Relaxed structures from a DFT study of gaseous H2CN; name: methaniminyl radical

They can include metastable forms and fragments. An ion may have rearranged or come apart. Learned potentials proposed many of the starting structures.

The neutral form of the molecule with SMILES C=[N] (1 C, 2 H and 1 N atoms, doublet), relaxed in ωB97X-D3(BJ):
4
pbc="F F F"
C -0.022 0.008 0.009
N 1.066 -0.369 -0.45
H -0.46 0.971 -0.283
H -0.583 -0.609 0.723

The cation of the molecule with SMILES C=[N] (1 C, 2 H and 1 N atoms, charge +1, singlet), relaxed in ωB97X-D3(BJ):
4
pbc="F F F"
C -0.165 0.522 -0.019
N 0.176 -0.554 0.02
H -0.493 1.554 -0.057
H 0.483 -1.522 0.056

The anion of the molecule with SMILES C=[N] (1 C, 2 H and 1 N atoms, charge -1, singlet), relaxed in ωB97X-D3(BJ):
4
pbc="F F F"
C 0.02 -0.008 -0.01
N 1.068 -0.407 -0.542
H -0.258 1.085 0.178
H -0.829 -0.671 0.374
